Relaxed structures: R-3m CuRhO2(01-12) on Pbca PdSe2(001)

2 cells of CuRhO2(01-12) on 1 of PdSe2(001), with [01-1-1] along [100]; the film is strained by −3.1% and −4.0% in the plane and +4.1% along its normal. The learned potential PET-MAD placed the film on the substrate, for up to three pairs of terminations. DFT then relaxed up to 6 Å on each side of the interface, with the rest of the substrate held and the rest of the film rigid, and the same atoms of each slab alone.

The interface (18 Cu, 36 O, 12 Pd, 18 Rh and 24 Se atoms), relaxed in r2SCAN+rVV10:
108
Lattice="5.7768 0 0 0 5.9009 0 0 0 57.6" pbc="T T F"
Se 3.528 2.279 6.504
Se 5.144 5.23 6.505
Pd 2.916 0.036 7.29
Pd 5.754 2.988 7.294
Se 0.643 0.716 7.949
Se 2.252 3.667 7.95
Se 3.531 0.692 10.316
Se 5.135 3.641 10.317
Pd 0 0 11.021
Pd 2.888 2.95 11.021
Se 0.646 2.25 11.742
Se 2.242 5.2 11.742
Se 3.534 2.25 14.171
Se 5.131 5.2 14.171
Pd 2.888 0 14.893
Pd 0 2.95 14.893
Se 0.646 0.701 15.615
Se 2.242 3.651 15.615
Se 3.534 0.701 18.044
Se 5.131 3.651 18.044
Pd 0 0 18.765
Pd 2.888 2.95 18.765
Se 0.646 2.25 19.487
Se 2.242 5.2 19.487
Se 3.534 2.25 21.916
Se 5.131 5.2 21.916
Pd 2.888 0 22.638
Pd 0 2.95 22.638
Se 0.646 0.7 23.354
Se 2.244 3.649 23.359
Se 3.527 0.749 25.684
Se 5.133 3.693 25.71
Pd 5.737 0.05 26.476
Pd 2.864 2.949 26.463
Se 2.18 5.22 27.093
Se 0.638 2.296 27.249
O 4.148 1.006 28.824
O 4.167 3.976 28.845
Rh 2.969 2.499 29.328
Rh 2.939 5.441 29.318
Cu 5.751 0.966 29.629
Cu 5.761 4.006 29.641
O 1.725 1.015 30.052
O 1.731 3.97 30.065
O 3.489 2.484 31.297
O 3.509 5.448 31.322
Cu 5.204 2.489 31.905
Cu 5.207 5.443 31.947
Rh 2.301 1.014 31.99
Rh 2.308 3.967 31.993
O 1.087 2.494 32.654
O 1.1 5.439 32.66
O 2.83 1.014 33.981
O 2.83 3.964 33.981
Cu 4.503 1.012 34.627
Rh 1.614 2.491 34.632
Cu 4.503 3.962 34.627
Rh 1.614 5.442 34.632
O 0.397 1.019 35.282
O 0.397 3.969 35.282
O 2.063 2.489 36.625
O 2.063 5.439 36.625
Rh 0.847 1.016 37.276
Cu 3.736 2.487 37.271
Rh 0.847 3.967 37.276
Cu 3.736 5.438 37.271
O 5.406 2.494 37.925
O 5.406 5.444 37.925
O 1.296 1.014 39.27
O 1.296 3.964 39.27
Cu 2.969 1.012 39.915
Rh 0.08 2.491 39.92
Cu 2.969 3.962 39.915
Rh 0.08 5.442 39.92
O 4.639 1.019 40.57
O 4.639 3.969 40.57
O 0.529 2.489 41.914
O 0.529 5.439 41.914
Rh 5.09 1.016 42.564
Cu 2.202 2.487 42.559
Rh 5.09 3.967 42.564
Cu 2.202 5.438 42.559
O 3.872 2.494 43.214
O 3.872 5.444 43.214
O 5.539 1.014 44.558
O 5.539 3.964 44.558
Cu 1.435 1.012 45.203
Rh 4.323 2.491 45.208
Cu 1.435 3.962 45.203
Rh 4.323 5.442 45.208
O 3.105 1.019 45.858
O 3.105 3.969 45.858
O 4.822 2.49 47.197
O 4.822 5.441 47.197
Rh 3.614 1.015 47.852
Rh 3.614 3.965 47.852
Cu 0.698 2.489 47.95
Cu 0.698 5.44 47.95
O 2.417 2.49 48.529
O 2.417 5.44 48.529
O 4.144 1.011 49.811
O 4.144 3.962 49.811
Cu 0.108 1.008 50.293
Cu 0.108 3.959 50.293
Rh 2.872 2.486 50.486
Rh 2.872 5.436 50.486
O 1.716 1.011 51.091
O 1.716 3.962 51.091

The strained slab of R-3m CuRhO2(01-12) alone (18 Cu, 36 O and 18 Rh atoms), relaxed in r2SCAN+rVV10:
72
Lattice="5.7768 0 0 0 5.9009 0 0 0 35.84" pbc="T T F"
O 4.196 1.034 6.789
O 4.196 3.985 6.789
Rh 3.036 2.51 7.364
Rh 3.036 5.46 7.364
Cu 0.039 1.035 7.548
Cu 0.039 3.985 7.548
O 1.768 1.035 8.037
O 1.768 3.985 8.037
O 3.504 2.509 9.313
O 3.504 5.46 9.313
Cu 5.232 2.509 9.869
Cu 5.232 5.46 9.869
Rh 2.306 1.034 9.988
Rh 2.306 3.985 9.988
O 1.098 2.509 10.646
O 1.098 5.46 10.646
O 2.818 1.032 11.981
O 2.818 3.982 11.981
Cu 4.491 1.03 12.626
Rh 1.602 2.51 12.632
Cu 4.491 3.98 12.626
Rh 1.602 5.46 12.632
O 0.384 1.037 13.281
O 0.384 3.987 13.281
O 2.051 2.507 14.625
O 2.051 5.457 14.625
Rh 0.835 1.034 15.275
Cu 3.724 2.505 15.27
Rh 0.835 3.985 15.275
Cu 3.724 5.456 15.27
O 5.394 2.512 15.925
O 5.394 5.462 15.925
O 1.284 1.032 17.269
O 1.284 3.982 17.269
Cu 2.957 1.03 17.914
Rh 0.068 2.51 17.92
Cu 2.957 3.98 17.914
Rh 0.068 5.46 17.92
O 4.627 1.037 18.569
O 4.627 3.987 18.569
O 0.517 2.507 19.913
O 0.517 5.457 19.913
Rh 5.078 1.034 20.564
Cu 2.19 2.505 20.558
Rh 5.078 3.985 20.564
Cu 2.19 5.456 20.558
O 3.86 2.512 21.213
O 3.86 5.462 21.213
O 5.527 1.032 22.557
O 5.527 3.982 22.557
Cu 1.423 1.03 23.202
Rh 4.311 2.51 23.208
Cu 1.423 3.98 23.202
Rh 4.311 5.46 23.208
O 3.093 1.037 23.857
O 3.093 3.987 23.857
O 4.81 2.508 25.197
O 4.81 5.459 25.197
Rh 3.602 1.033 25.852
Cu 0.685 2.507 25.95
Rh 3.602 3.983 25.852
Cu 0.685 5.458 25.95
O 2.405 2.508 26.529
O 2.405 5.458 26.529
O 4.132 1.029 27.811
O 4.132 3.98 27.811
Cu 0.096 1.026 28.292
Cu 0.096 3.977 28.292
Rh 2.86 2.504 28.486
Rh 2.86 5.455 28.486
O 1.704 1.029 29.091
O 1.704 3.98 29.091
